Relaxed surfaces of WO2Cl2 (Cc)

Miller indices refer to the conventional cell with roughly a = 14.1 Å, b = 3.9 Å, c = 7.7 Å, beta = 105.8°. A slab's termination, or an adsorbate's site, needn't be the most stable one. Unless it was free, the lattice is the bulk crystal's, which may come from another functional.

A (100) slab (8 Cl, 8 O and 4 W atoms), relaxed in r2SCAN+rVV10 with the first 4 atoms held:
20
Lattice="3.8676 0 0 0 7.6212 0 0 0 26.2613" pbc="T T F"
Cl 3.813 3.707 11.897
Cl 0.055 7.518 11.897
Cl 1.988 1.793 14.364
Cl 1.879 5.604 14.364
Cl 3.809 3.709 7.369
Cl 0.058 7.519 7.369
O 1.902 0.024 9.634
W 3.65 0.153 9.633
O 3.839 1.912 9.634
O 1.965 3.835 9.634
W 0.218 3.964 9.633
O 0.029 5.723 9.634
O 3.836 1.921 16.626
W 1.716 2.05 16.628
O 1.905 3.809 16.626
O 0.032 5.732 16.626
W 2.152 5.86 16.628
O 1.963 7.619 16.626
Cl 1.992 1.795 18.892
Cl 1.876 5.605 18.892

A (100) slab (12 Cl, 12 O and 6 W atoms), relaxed in r2SCAN+rVV10 with the first 10 atoms held:
30
Lattice="3.8676 0 0 0 7.6212 0 0 0 33.2552" pbc="T T F"
Cl 1.988 1.793 14.364
Cl 1.879 5.604 14.364
O 1.962 0 16.628
O 3.834 1.924 16.628
W 1.714 2.052 16.628
O 1.905 3.811 16.628
O 0.034 5.735 16.628
W 2.154 5.862 16.628
Cl 1.989 1.793 18.891
Cl 1.879 5.604 18.891
Cl 3.809 3.709 7.369
Cl 0.058 7.519 7.369
O 1.902 0.024 9.634
W 3.65 0.153 9.633
O 3.839 1.912 9.634
O 1.965 3.835 9.634
W 0.218 3.964 9.633
O 0.029 5.723 9.634
Cl 3.813 3.707 11.897
Cl 0.055 7.518 11.897
Cl 0.055 3.69 21.358
Cl 3.813 7.5 21.358
O 1.965 0.007 23.62
W 0.218 0.136 23.622
O 0.029 1.895 23.62
O 1.902 3.818 23.62
W 3.65 3.946 23.622
O 3.839 5.706 23.62
Cl 0.058 3.691 25.886
Cl 3.81 7.502 25.886
